Relaxed surfaces of Nb7Al9 (P4/mmm)

Miller indices refer to the conventional cell with roughly a = 5.7 Å, c = 8.4 Å. A slab's termination, or an adsorbate's site, needn't be the most stable one. Unless it was free, the lattice is the bulk crystal's, which may come from another functional.

A (101) slab (27 Al and 21 Nb atoms), relaxed in r2SCAN with the first 16 atoms held:
48
Lattice="5.6408 0 0 0 10.0431 0 0 0 26.4573" pbc="T T F"
Nb 0 2.123 12.063
Nb 2.82 2.123 12.063
Al 1.411 4.64 12.069
Al 4.23 4.64 12.069
Nb 0 7.144 12.063
Nb 2.82 7.144 12.063
Al 1.411 9.648 12.057
Al 4.23 9.648 12.057
Nb 0 0.538 14.396
Nb 2.82 0.538 14.396
Al 1.411 3.057 14.4
Al 4.23 3.057 14.4
Nb 0 5.56 14.396
Al 2.82 5.56 14.396
Al 1.411 8.063 14.392
Al 4.23 8.063 14.392
Al 1.422 2.778 7.233
Al 4.219 2.778 7.233
Al 1.432 7.807 7.245
Al 4.209 7.807 7.245
Nb 0 0.333 7.449
Nb 2.82 5.267 7.474
Nb 0 5.353 7.542
Nb 2.82 0.24 7.639
Al 1.405 1.178 9.745
Al 4.235 1.178 9.745
Nb 0 3.702 9.714
Nb 2.82 3.682 9.705
Al 1.423 6.217 9.727
Al 4.218 6.217 9.727
Nb 0 8.736 9.674
Al 2.82 8.655 9.75
Nb 2.82 3.992 16.696
Al 1.39 6.465 16.71
Al 4.251 6.465 16.71
Nb 2.82 8.989 16.715
Al 1.44 1.463 16.761
Al 4.201 1.463 16.761
Nb 0 3.912 16.756
Nb 0 9.009 16.767
Nb 0 2.361 18.912
Nb 2.82 7.32 18.9
Nb 0 7.378 18.967
Al 2.82 2.336 19.217
Al 1.404 4.853 19.164
Al 4.237 4.853 19.164
Al 1.415 9.886 19.159
Al 4.226 9.886 19.159

A (110) slab (27 Al and 21 Nb atoms), relaxed in r2SCAN with the first 16 atoms held:
48
Lattice="7.9774 0 0 0 8.3094 0 0 0 24.7532" pbc="T T F"
Nb 1.994 0 11.38
Nb 5.983 0 11.38
Al 0 2.086 11.379
Al 3.989 2.086 11.382
Nb 1.994 4.155 11.38
Nb 5.983 4.155 11.38
Al 0 6.223 11.379
Al 3.989 6.223 11.382
Nb 0 0 13.375
Nb 3.989 0 13.375
Al 1.996 2.086 13.375
Al 5.982 2.086 13.375
Nb 0 4.155 13.375
Al 3.989 4.155 13.375
Al 1.996 6.223 13.375
Al 5.982 6.223 13.375
Al 0 2.095 7.402
Al 3.989 2.088 7.352
Al 0 6.214 7.402
Al 3.989 6.221 7.352
Nb 1.981 0 7.466
Nb 5.996 0 7.466
Nb 2.001 4.155 7.521
Nb 5.976 4.155 7.521
Nb 0 0 9.408
Nb 3.989 0 9.378
Al 1.994 2.082 9.371
Al 5.983 2.082 9.371
Al 0 4.155 9.389
Nb 3.989 4.155 9.359
Al 1.994 6.228 9.371
Al 5.983 6.228 9.371
Nb 2.011 0 15.39
Nb 5.966 0 15.39
Al 0 2.11 15.387
Al 3.989 2.062 15.431
Nb 2.118 4.155 15.358
Nb 5.859 4.155 15.358
Al 0 6.2 15.387
Al 3.989 6.247 15.431
Nb 0 0 17.309
Al 0 4.155 17.278
Nb 3.989 0 17.379
Al 1.984 2.071 17.364
Al 5.994 2.071 17.364
Nb 3.989 4.155 17.433
Al 1.984 6.239 17.364
Al 5.994 6.239 17.364

A (100) slab (18 Al and 14 Nb atoms), relaxed in r2SCAN with the first 12 atoms held:
32
Lattice="5.6408 0 0 0 8.3094 0 0 0 26.0617" pbc="T T F"
Al 1.411 2.086 11.622
Al 4.23 2.086 11.622
Al 1.411 6.223 11.622
Al 4.23 6.223 11.622
Nb 0 0 13.031
Nb 2.82 0 13.031
Nb 0 4.155 13.031
Al 2.82 4.155 13.031
Al 1.411 2.086 14.44
Al 4.23 2.086 14.44
Al 1.411 6.223 14.44
Al 4.23 6.223 14.44
Nb 0 0 7.589
Nb 2.82 0 7.682
Al 1.418 2.169 8.749
Al 4.223 2.169 8.749
Al 1.418 6.141 8.749
Al 4.223 6.141 8.749
Nb 0 4.155 10.133
Nb 0 0 10.186
Nb 2.82 0 10.258
Nb 2.82 4.155 10.339
Nb 2.82 4.155 15.687
Nb 0 0 15.846
Nb 0 4.155 15.843
Nb 2.82 0 15.906
Al 1.408 2.063 17.271
Al 4.233 2.063 17.271
Al 1.408 6.247 17.271
Al 4.233 6.247 17.271
Nb 0 4.155 18.43
Al 2.82 4.155 18.574

A (201) slab (36 Al and 28 Nb atoms), relaxed in r2SCAN with the first 20 atoms held:
64
Lattice="5.6408 0 0 0 17.55 0 0 0 25.4651" pbc="T T F"
Al 1.411 3.626 11.393
Al 4.23 3.626 11.393
Al 1.411 12.402 11.391
Al 4.23 12.402 11.391
Nb 0 1.215 12.062
Al 2.82 1.215 12.062
Nb 0 9.99 12.062
Nb 2.82 9.99 12.062
Al 1.411 7.577 12.734
Al 4.23 7.577 12.734
Al 1.411 16.353 12.732
Al 4.23 16.353 12.732
Nb 0 5.149 13.397
Nb 2.82 5.149 13.397
Nb 0 13.924 13.397
Nb 2.82 13.924 13.397
Al 1.411 2.721 14.061
Al 4.23 2.721 14.061
Al 1.411 11.495 14.063
Al 4.23 11.495 14.063
Al 1.425 0.508 7.506
Al 4.216 0.508 7.506
Nb 0 15.741 8.143
Nb 2.82 6.812 8.231
Nb 0 6.867 8.228
Nb 2.82 15.742 8.232
Al 1.415 13.29 8.605
Al 4.225 13.29 8.605
Al 1.428 4.448 8.651
Al 4.213 4.448 8.651
Nb 0 2.097 9.297
Al 2.82 10.965 9.255
Nb 2.82 2.011 9.484
Nb 0 10.948 9.551
Al 1.414 8.563 9.956
Al 4.227 8.563 9.956
Al 1.381 17.223 10.108
Al 4.26 17.223 10.108
Nb 0 6.085 10.704
Nb 2.82 6.127 10.733
Nb 0 14.767 10.689
Nb 2.82 14.794 10.755
Nb 2.82 0.338 14.615
Al 2.82 9.171 14.678
Nb 0 0.245 14.754
Nb 0 9.101 14.805
Al 1.414 6.673 15.352
Al 4.227 6.673 15.352
Al 1.417 15.423 15.524
Al 4.223 15.423 15.524
Nb 0 12.901 15.956
Nb 2.82 13.003 16.004
Nb 2.82 4.223 16.09
Nb 0 4.301 16.087
Al 1.384 1.864 16.764
Al 4.256 1.864 16.764
Al 1.436 10.644 16.899
Al 4.205 10.644 16.899
Nb 2.82 8.189 17.13
Nb 0 17.065 17.237
Nb 0 8.128 17.335
Al 2.82 17.096 17.421
Al 1.441 5.835 17.95
Al 4.2 5.835 17.95
